Relaxed crystal structures

Ti3MnC4 (Pm-3m), relaxed in r2SCAN:
{"group": "Pm-3m", "cell": {"a": 4.289}, "sites": [["Mn", "1a", 0, 0, 0], ["Ti", "3c", 0, 0.5, 0.5], ["C", "3d", 0.5, 0, 0], ["C", "1b", 0.5, 0.5, 0.5]]}

Ti7FeC6N2 (Fm-3m), relaxed in r2SCAN:
{"group": "Fm-3m", "cell": {"a": 8.532}, "sites": [["Fe", "4a", 0, 0, 0], ["Ti", "4b", 0.5, 0.5, 0.5], ["Ti", "24d", 0, 0.25, 0.25], ["C", "24e", 0.2467, 0, 0], ["N", "8c", 0.25, 0.25, 0.25]]}

LiTi(CN2)2 (Pbcn), relaxed in r2SCAN:
{"group": "Pbcn", "cell": {"a": 9.56, "b": 6.494, "c": 5.467}, "sites": [["Ti", "4c", 0, 0.1136, 0.25], ["Li", "4c", 0, 0.6118, 0.25], ["C", "8d", 0.2492, 0.369, 0.4111], ["N", "8d", 0.1234, 0.3523, 0.4013], ["N", "8d", 0.3779, 0.3863, 0.4225]]}

Ti2V2C7S8 (P3), relaxed in r2SCAN:
{"group": "P3", "cell": {"a": 6.534, "c": 16.292}, "sites": [["C", "1b", "1/3", "2/3", 0], ["C", "1c", "2/3", "1/3", 0], ["C", "3d", 0.1905, 0.2381, 0], ["C", "3d", 0.4762, 0.0953, 0], ["C", "3d", 0.8096, 0.7619, 0], ["C", "3d", 0.5238, 0.9048, 0], ["S", "1c", "2/3", "1/3", 0.2202], ["S", "3d", 0.162, 0.3331, 0.2199], ["Ti", "1a", 0, 0, 0.3104], ["Ti", "3d", 0.4914, 0, 0.3105], ["S", "1b", "1/3", "2/3", 0.4001], ["S", "3d", 0.3329, 0.1622, 0.4003], ["S", "1c", "2/3", "1/3", 0.5974], ["S", "3d", 0.1666, 0.3333, 0.5975], ["V", "1a", 0, 0, 0.687], ["V", "3d", 0.5, 0, 0.6868], ["S", "1c", "2/3", "1/3", 0.7765], ["S", "3d", 0.1666, 0.3336, 0.7766]]}

Rb2Ti2C9S4 (P-3m1), relaxed in r2SCAN:
{"group": "P-3m1", "cell": {"a": 7.352, "c": 13.531}, "sites": [["Ti", "1a", 0, 0, 0], ["Ti", "3e", 0.5, 0, 0], ["S", "2d", "1/3", "2/3", 0.0986], ["S", "6i", 0.834, 0.166, 0.0999], ["Rb", "2c", 0, 0, 0.2765], ["Rb", "2d", "1/3", "2/3", 0.7281], ["C", "6i", 0.1112, 0.8888, 0.5001], ["C", "6i", 0.4444, 0.5556, 0.4998], ["C", "6i", 0.7777, 0.2223, 0.5002]]}

KTi(CN2)2 (P-3m1), relaxed in r2SCAN:
{"group": "P-3m1", "cell": {"a": 3.338, "c": 10.794}, "sites": [["Ti", "1a", 0, 0, 0], ["K", "1b", 0, 0, 0.5], ["N", "2d", "1/3", "2/3", 0.0969], ["C", "2d", "1/3", "2/3", 0.2164], ["N", "2d", "1/3", "2/3", 0.3252]]}

K3Ti4(CN2)8 (P-3m1), relaxed in r2SCAN:
{"group": "P-3m1", "cell": {"a": 6.48, "c": 11.049}, "sites": [["Ti", "1a", 0, 0, 0], ["Ti", "3e", 0.5, 0, 0], ["K", "3f", 0.5, 0, 0.5], ["N", "2d", "1/3", "2/3", 0.097], ["C", "2d", "1/3", "2/3", 0.2144], ["N", "2d", "1/3", "2/3", 0.3202], ["N", "6i", 0.8356, 0.1644, 0.0967], ["C", "6i", 0.8339, 0.1661, 0.2148], ["N", "6i", 0.8323, 0.1677, 0.3205]]}

K4Ti5(CN2)10 (C2/m), relaxed in r2SCAN:
{"group": "C2/m", "cell": {"a": 5.64, "b": 16.215, "c": 11.003, "beta": 89.71}, "sites": [["Ti", "2a", 0, 0, 0], ["Ti", "4g", 0, 0.2019, 0], ["Ti", "4g", 0, 0.4016, 0], ["K", "4h", 0, 0.1852, 0.5], ["K", "4h", 0, 0.4066, 0.5], ["N", "4i", 0.3334, 0, 0.0986], ["C", "4i", 0.3222, 0, 0.2169], ["N", "4i", 0.3098, 0, 0.3229], ["N", "8j", 0.3327, 0.2004, 0.0996], ["C", "8j", 0.3357, 0.2012, 0.2176], ["N", "8j", 0.3402, 0.2025, 0.324], ["N", "8j", 0.3316, 0.4001, 0.0944], ["C", "8j", 0.327, 0.4008, 0.2127], ["N", "8j", 0.3214, 0.4021, 0.3187]]}
